Relaxed point defects in PbS (Fm-3m)

Each is one defect in a periodic cell, named by the atoms that it adds and removes. Nearby atoms may have rearranged, and its site needn't be the most stable one. Unless it was free, the lattice is the bulk crystal's, which may come from another functional.

One S vacancy (Pb27S26, charge +2), loosely relaxed in r2SCAN:
53
Lattice="8.9613 0 -8.9613 0 8.9613 -8.9613 8.9613 8.9613 0" pbc="T T T"
S 8.948 8.949 -14.956
Pb 6.018 8.921 -14.935
S 14.941 14.941 -14.937
Pb 17.881 14.977 -14.94
S 8.974 5.964 -11.978
S 5.976 8.966 -11.955
S 8.962 11.945 -11.972
S 11.956 14.938 -11.951
Pb 8.923 2.984 -11.903
Pb 6.002 5.991 -11.925
Pb 11.957 6.018 -11.901
Pb 8.949 8.94 -11.935
S 11.957 8.951 -11.948
Pb 6.037 11.949 -11.894
S 14.945 11.946 -11.949
Pb 11.954 17.877 -11.912
Pb 11.956 11.949 -11.782
Pb 6.023 2.987 -9.004
S 8.944 2.979 -8.986
S 5.954 5.97 -8.956
Pb 8.942 5.986 -8.986
S 11.937 5.975 -8.976
S 2.975 8.95 -8.981
Pb 5.993 8.939 -8.98
Pb 11.946 8.92 -9.007
S 8.954 8.963 -8.975
S 14.916 8.965 -8.959
S 5.962 11.946 -8.97
Pb 8.912 11.945 -9.022
S 11.944 11.945 -9.022
S 8.956 14.921 -8.975
Pb 11.951 14.973 -9.013
Pb 3.001 2.976 -5.976
S 6.033 2.986 -5.985
Pb 8.791 2.984 -5.981
S 2.985 6.023 -5.984
Pb 6.029 6.015 -5.972
S 8.954 5.971 -5.993
Pb 11.956 6.165 -5.972
Pb 2.99 8.783 -5.975
Pb 8.925 8.914 -5.982
S 11.946 8.9 -5.985
S 5.983 8.951 -5.976
Pb 6.143 11.947 -5.968
S 8.91 11.944 -5.99
S 5.973 5.962 -2.995
Pb 8.953 5.994 -2.97
Pb 5.999 8.947 -2.97
S 8.973 8.961 -3.016
S 2.989 2.983 -2.936
Pb 2.983 2.983 -0.17
Pb 5.999 5.993 -0.016
Pb 8.942 8.944 -0.027

One Pb vacancy (Pb26S27, charge -2), relaxed in r2SCAN:
53
Lattice="8.9613 0 -8.9613 0 8.9613 -8.9613 8.9613 8.9613 0" pbc="T T T"
S 8.957 8.962 -14.854
S 11.94 11.956 -14.946
S 14.935 14.925 -14.923
S 8.977 5.949 -11.957
Pb 8.946 8.958 -11.961
S 11.995 8.965 -11.986
S 8.972 11.975 -11.969
S 11.967 14.93 -11.958
Pb 8.964 2.936 -11.884
Pb 5.984 5.984 -11.945
Pb 11.93 5.985 -11.941
S 5.983 8.96 -11.943
Pb 5.988 11.94 -11.934
Pb 11.939 11.931 -11.939
S 14.946 11.959 -11.944
Pb 6.038 2.935 -8.96
Pb 11.887 2.938 -8.967
S 8.961 3.094 -8.963
S 11.971 5.943 -8.967
S 5.972 5.951 -8.953
Pb 8.96 5.96 -8.968
S 3.074 8.959 -8.974
Pb 5.965 8.959 -8.977
S 8.961 8.96 -8.96
Pb 11.955 8.956 -8.955
S 14.856 8.965 -8.952
S 5.96 11.978 -8.958
Pb 8.964 11.957 -8.962
S 11.963 11.968 -8.972
S 8.966 14.828 -8.96
Pb 11.882 14.985 -8.972
Pb 8.957 2.937 -6.036
S 5.965 2.996 -5.971
S 8.963 5.944 -5.957
S 2.989 5.962 -5.975
Pb 5.979 5.99 -5.993
Pb 11.924 5.982 -6.004
Pb 2.927 8.957 -6.036
Pb 8.968 8.956 -5.97
S 11.954 8.962 -5.973
Pb 14.987 8.958 -6.043
Pb 5.984 11.933 -5.982
Pb 11.935 11.932 -5.99
S 8.954 11.97 -5.965
Pb 8.95 14.985 -6.041
S 5.946 8.962 -5.935
S 8.979 8.962 -3.07
S 2.999 3 -3.002
S 5.99 5.966 -2.975
Pb 8.959 6.027 -2.939
Pb 6.025 8.964 -2.941
Pb 11.881 8.96 -2.934
Pb 6.024 6.027 -0.002

One interstitial S atom (Pb27S28, charge -2), relaxed in r2SCAN:
55
Lattice="8.9613 0 -8.9613 0 8.9613 -8.9613 8.9613 8.9613 0" pbc="T T T"
S 11.692 11.732 -15.211
S 15.211 15.169 -15.229
S 8.978 8.949 -14.941
Pb 11.947 8.973 -14.943
S 13.439 13.47 -13.414
S 8.993 5.948 -11.951
S 5.954 8.948 -11.97
Pb 8.969 8.961 -11.96
S 11.93 9.007 -11.933
Pb 14.944 8.967 -11.944
S 8.906 11.91 -11.95
Pb 6.09 5.989 -11.841
Pb 11.846 11.987 -11.842
S 15.215 11.714 -11.687
S 11.646 15.183 -11.663
S 8.96 2.955 -8.961
Pb 8.968 5.96 -8.957
S 11.94 5.957 -8.992
S 8.96 8.939 -8.963
S 14.936 8.947 -8.981
Pb 5.967 8.965 -8.954
Pb 11.956 8.96 -8.965
S 5.974 11.914 -9.016
Pb 8.958 11.934 -8.953
S 8.955 14.904 -8.962
Pb 8.961 17.917 -8.962
Pb 5.997 2.957 -8.929
Pb 2.96 5.996 -8.912
S 5.968 5.951 -8.942
S 2.985 8.95 -8.947
S 11.946 11.917 -8.905
Pb 11.863 5.983 -6.066
Pb 5.977 0.016 -5.982
Pb 8.932 2.961 -5.994
Pb 0.049 5.992 -6.002
Pb 5.954 5.972 -5.951
S 8.939 5.956 -5.98
S 5.991 9.002 -5.994
Pb 8.956 8.963 -5.966
S 11.966 8.959 -5.96
S 9.016 11.917 -5.98
Pb 6.053 12 -6.05
Pb 3.012 3.001 -5.95
S 5.937 3.033 -5.938
S 3.043 5.944 -5.921
S 5.908 5.932 -3.057
Pb 2.982 0.016 -2.984
Pb 0.042 2.956 -2.97
S 3.036 3.037 -3.035
Pb 5.956 2.998 -3.009
Pb 3.013 5.972 -3.012
Pb 8.907 5.994 -2.96
S 8.942 8.945 -2.989
Pb 6.002 5.994 -0.052
Pb 2.971 2.958 -0.038

One interstitial Pb atom (Pb28S27, charge +2), loosely relaxed in r2SCAN:
55
Lattice="8.9613 0 -8.9613 0 8.9613 -8.9613 8.9613 8.9613 0" pbc="T T T"
Pb 11.919 11.908 -17.906
S 15.11 15.074 -15.109
S 11.842 11.773 -15.04
Pb 8.973 11.91 -14.964
S 8.965 8.968 -14.938
Pb 13.452 13.57 -13.429
S 8.963 6.004 -11.924
S 6.004 8.926 -11.919
S 11.923 8.948 -11.922
Pb 8.971 8.977 -11.949
S 8.966 11.923 -11.932
Pb 17.91 11.913 -11.92
S 15.045 11.768 -11.844
S 11.771 15.077 -11.777
Pb 11.679 11.66 -11.686
Pb 6.312 6.257 -11.613
Pb 8.963 0.005 -8.962
S 8.961 3.009 -8.96
Pb 2.955 6 -8.952
S 5.999 6.005 -8.962
Pb 8.959 5.978 -8.962
S 11.926 6.003 -8.969
S 2.987 8.97 -8.959
Pb 5.973 8.972 -8.953
S 8.962 8.981 -8.959
Pb 11.943 8.977 -8.967
S 14.946 8.972 -8.967
S 5.992 11.923 -8.959
Pb 8.968 11.946 -8.961
S 11.932 11.925 -8.974
Pb 14.963 11.915 -8.976
S 8.964 14.972 -8.96
Pb 11.622 6.245 -6.301
Pb 6.235 11.662 -6.238
Pb 5.998 0.007 -6.003
Pb 0.011 6 -6.007
S 8.957 6.001 -5.998
Pb 2.967 8.939 -5.995
S 6.002 8.948 -6.001
S 11.924 8.92 -6
Pb 8.955 8.973 -5.98
S 8.95 11.923 -5.992
Pb 3.035 3 -5.93
S 5.93 3.016 -5.935
S 3.049 5.897 -5.913
Pb 5.929 5.933 -5.938
S 5.908 5.902 -3.051
Pb 2.957 0.008 -2.964
S 3.031 3.02 -3.031
Pb 5.927 3.001 -3.038
Pb 3.026 5.935 -3.034
Pb 8.95 5.999 -2.955
Pb 5.987 8.942 -2.977
S 8.957 8.97 -2.978
Pb 6.009 6.002 -0.008

One interstitial Pb atom (Pb28S27, charge +1, atomic moments summing to 0.6 μB), loosely relaxed in r2SCAN:
55
Lattice="8.9613 0 -8.9613 0 8.9613 -8.9613 8.9613 8.9613 0" pbc="T T T"
Pb 11.891 11.877 -17.902
S 11.826 11.775 -15.058
S 15.153 15.139 -15.114
S 8.951 8.959 -14.964
Pb 8.983 11.876 -14.998
Pb 13.763 13.84 -13.116
S 9.145 5.919 -12.141
S 5.946 9.042 -11.974
Pb 9.014 8.977 -11.997
S 11.911 8.997 -11.958
S 8.989 11.87 -11.977
Pb 11.737 11.741 -11.82
S 15.115 11.741 -11.776
S 11.766 15.145 -11.734
Pb 6.564 6.437 -11.36
S 8.858 14.954 -9.063
S 8.927 2.999 -9
S 11.82 5.978 -8.95
S 14.909 8.944 -8.981
S 2.957 8.961 -8.973
S 8.945 8.993 -8.982
Pb 11.916 8.967 -8.955
Pb 8.953 11.917 -8.964
S 11.884 11.899 -9
Pb 14.924 11.909 -8.958
Pb 8.973 5.966 -8.949
Pb 5.927 8.98 -8.906
S 5.944 11.873 -8.935
Pb 11.899 14.917 -8.933
S 5.78 5.925 -8.781
Pb 11.685 6.055 -6.24
Pb 6.104 11.741 -6.188
S 8.976 5.975 -6.102
S 11.903 8.851 -6.018
Pb 2.938 8.958 -6.026
S 5.963 8.998 -6.012
Pb 8.965 8.969 -6.009
Pb 14.939 8.968 -5.991
S 8.921 11.898 -6.036
Pb 8.993 14.915 -6.024
Pb 3.03 2.989 -5.931
S 5.922 3.046 -5.905
S 3.053 5.87 -5.913
Pb 5.933 5.928 -5.918
S 3.061 3.046 -3.04
Pb 5.942 3.014 -3.019
Pb 3.046 5.926 -3.03
S 5.977 5.94 -2.986
Pb 8.93 5.982 -2.975
Pb 6.003 8.935 -2.961
S 8.943 8.943 -3.012
Pb 11.931 8.969 -2.985
Pb 8.969 11.908 -3.003
Pb 5.99 5.98 -0.031
Pb 8.916 8.935 -0.045

S in place of one Pb atom (Pb26S28, charge +2), loosely relaxed in r2SCAN:
54
Lattice="8.9613 0 -8.9613 0 8.9613 -8.9613 8.9613 8.9613 0" pbc="T T T"
Pb 12.168 12.184 -17.864
S 11.907 11.958 -14.955
S 14.872 14.904 -14.997
Pb 8.989 6.042 -14.913
Pb 6.058 8.947 -14.891
S 8.853 8.972 -14.85
Pb 14.975 11.966 -14.87
Pb 12 14.933 -14.871
Pb 11.99 8.967 -14.842
Pb 8.991 11.935 -14.828
S 11.921 8.983 -12.107
S 8.91 5.927 -12.027
Pb 9.047 8.949 -11.981
S 5.856 8.967 -12.015
S 8.936 11.912 -12.026
S 14.895 11.925 -11.993
S 11.88 14.945 -12.007
Pb 6.043 5.992 -11.903
Pb 6.018 11.946 -11.931
Pb 12.03 12.004 -11.947
Pb 9.013 14.991 -11.855
Pb 15.038 8.959 -11.834
S 2.619 9.147 -9.141
S 9.104 2.424 -9.022
S 5.871 5.943 -9.009
S 11.856 6.039 -9.001
S 8.72 8.727 -8.987
S 14.748 8.98 -8.964
S 5.994 11.936 -9.004
S 11.983 12.002 -8.981
S 8.931 14.738 -9.006
Pb 8.96 6.005 -8.901
Pb 6.026 8.908 -8.906
Pb 12.011 8.959 -8.908
S 0.633 9.437 -8.901
Pb 14.851 11.907 -8.922
Pb 8.973 12.017 -8.91
Pb 11.956 14.851 -8.903
Pb 6.131 15 -8.9
S 5.94 2.955 -6.018
S 8.922 5.936 -6.026
S 2.929 5.976 -6.017
S 5.863 8.951 -6.011
S 11.844 8.983 -6.048
S 8.931 11.919 -5.985
Pb 3.066 3.051 -5.884
Pb 6.04 5.98 -5.901
Pb 8.963 8.944 -5.914
S 8.935 8.962 -3.14
Pb 11.958 8.963 -3.119
Pb 9.012 11.933 -3.084
S 2.937 2.982 -3.009
Pb 3.044 5.991 -2.96
S 5.905 5.958 -3.026

S in place of one Pb atom (Pb26S28, charge +1, atomic moments summing to 0.7 μB), relaxed in r2SCAN:
54
Lattice="8.9613 0 -8.9613 0 8.9613 -8.9613 8.9613 8.9613 0" pbc="T T T"
Pb 12.157 12.179 -17.873
S 11.906 11.96 -14.99
S 14.873 14.9 -15.001
Pb 9 6.048 -14.882
Pb 6.075 8.954 -14.885
Pb 14.981 11.951 -14.871
Pb 11.996 14.953 -14.874
S 8.876 8.957 -14.782
Pb 11.975 8.974 -14.834
Pb 8.999 11.911 -14.819
S 11.932 8.97 -12.07
S 8.897 5.93 -12.018
Pb 9.014 8.946 -11.968
S 5.865 8.955 -12.003
S 8.91 11.941 -12.014
S 14.881 11.929 -11.994
Pb 12.016 11.989 -11.957
S 11.876 14.937 -12.008
Pb 6.041 5.994 -11.894
Pb 6.023 11.939 -11.932
Pb 9.012 14.988 -11.871
S 2.651 9.157 -9.095
S 9.105 2.429 -9.033
S 5.869 5.945 -9.017
S 11.847 6.045 -9.022
S 8.72 8.707 -8.979
S 14.766 8.979 -8.981
S 5.986 11.935 -9.013
S 11.999 12.021 -9.007
S 8.923 14.752 -9.015
Pb 3.004 5.915 -8.897
Pb 8.969 6.008 -8.896
Pb 6.034 8.916 -8.901
Pb 12.021 8.964 -8.902
S 0.635 9.425 -8.896
Pb 14.873 11.902 -8.909
Pb 8.983 12.007 -8.909
Pb 6.126 15.009 -8.9
S 5.926 2.969 -6.029
S 8.903 5.93 -6.034
S 2.928 5.967 -6.03
S 5.874 8.948 -6.01
S 11.879 8.976 -6.041
S 8.918 11.941 -6.005
Pb 3.048 3.027 -5.887
Pb 6.036 5.989 -5.906
Pb 8.964 8.946 -5.936
S 8.936 8.964 -3.161
Pb 11.945 8.974 -3.108
Pb 9.012 11.909 -3.082
S 2.925 2.984 -3.024
S 5.9 5.948 -3.03
Pb 3.037 5.997 -2.963
Pb 6.077 8.964 -2.894

Pb in place of one S atom (Pb28S26, charge -2), relaxed in r2SCAN:
54
Lattice="8.9613 0 -8.9613 0 8.9613 -8.9613 8.9613 8.9613 0" pbc="T T T"
Pb 8.984 8.979 -17.904
S 14.993 14.964 -14.964
S 8.921 8.937 -14.903
Pb 11.96 11.948 -14.929
Pb 8.952 11.952 -14.911
S 5.966 8.941 -11.964
Pb 8.96 8.966 -11.956
Pb 14.909 8.977 -11.977
Pb 14.904 14.91 -11.984
S 8.925 5.999 -11.907
S 11.928 8.932 -11.889
Pb 11.896 11.944 -11.932
S 14.965 11.945 -11.926
Pb 17.908 11.946 -11.943
S 8.911 11.96 -11.888
S 11.922 14.969 -11.897
S 8.952 2.99 -8.975
S 6.018 5.99 -9
S 11.982 6.004 -9.011
S 3.022 8.931 -9.004
S 14.98 8.948 -8.994
Pb 5.972 8.967 -8.964
S 6.041 11.949 -9.016
Pb 14.942 11.947 -8.978
Pb 3.015 11.951 -8.976
Pb 2.993 5.957 -8.943
Pb 8.978 5.964 -8.95
S 8.985 8.95 -8.938
Pb 11.958 8.983 -8.938
S 11.974 11.948 -8.888
Pb 8.997 11.952 -8.929
S 8.985 14.954 -8.94
S 5.91 2.986 -5.978
S 2.997 5.882 -5.972
Pb 5.942 5.947 -5.99
Pb 0.022 5.957 -5.973
Pb 11.935 5.996 -5.989
Pb 2.99 8.938 -5.975
S 6.035 8.929 -5.999
Pb 8.99 8.983 -5.97
Pb 14.91 8.978 -5.985
S 11.959 9.053 -5.967
Pb 5.994 11.942 -6.028
Pb 11.95 11.948 -5.977
S 9.042 11.953 -5.955
S 8.92 6.007 -5.943
S 2.987 2.991 -3.054
Pb 5.928 2.983 -3.036
Pb 2.976 5.949 -3.02
S 5.959 5.989 -3.006
Pb 8.958 5.965 -2.997
Pb 11.94 8.978 -3.015
S 8.932 8.957 -2.946
Pb 5.967 5.964 -0.005

Pb in place of one S atom (Pb28S26, charge -1, atomic moments summing to 0.6 μB), relaxed in r2SCAN:
54
Lattice="8.9613 0 -8.9613 0 8.9613 -8.9613 8.9613 8.9613 0" pbc="T T T"
S 8.93 8.951 -14.917
Pb 11.959 11.95 -14.93
Pb 8.9 11.954 -14.865
S 14.992 14.952 -14.942
Pb 8.955 8.938 -11.962
Pb 14.912 8.976 -11.973
Pb 14.909 14.912 -11.978
S 8.952 5.985 -11.923
S 11.948 8.948 -11.897
S 5.981 8.952 -11.948
Pb 11.856 11.939 -11.891
S 14.985 11.948 -11.904
Pb 17.89 11.946 -11.928
S 8.959 11.954 -11.928
S 11.946 14.955 -11.898
Pb 8.97 0.018 -8.956
S 8.937 2.991 -8.99
S 6.003 5.982 -8.974
Pb 8.967 5.959 -8.96
S 11.97 5.99 -8.997
Pb 14.925 5.992 -8.968
S 3.008 8.948 -8.997
Pb 5.963 8.939 -8.971
S 14.964 8.956 -8.973
S 5.998 11.949 -8.969
Pb 14.958 11.946 -8.998
Pb 2.981 5.978 -8.948
S 8.977 8.958 -8.949
Pb 11.942 8.959 -8.945
Pb 8.983 11.948 -8.945
S 11.938 11.949 -8.892
S 8.976 14.947 -8.95
Pb 6.038 11.937 -6.073
S 3.003 5.862 -5.964
Pb 0.016 5.979 -5.985
Pb 5.942 5.973 -5.984
S 8.932 5.99 -5.957
Pb 11.931 6.034 -5.992
Pb 2.985 8.902 -5.981
S 6.029 8.948 -5.98
Pb 8.982 8.958 -5.985
Pb 14.908 8.954 -5.984
S 11.96 9.076 -5.967
Pb 11.947 11.948 -5.979
S 9.032 11.952 -5.99
S 5.928 2.989 -5.943
S 3.024 2.991 -3.041
Pb 5.942 2.983 -3.021
Pb 2.98 5.973 -3.02
S 5.979 5.983 -2.987
Pb 8.958 5.992 -2.999
S 8.954 8.96 -2.962
Pb 11.941 8.956 -3.016
Pb 3.056 2.993 -0.064
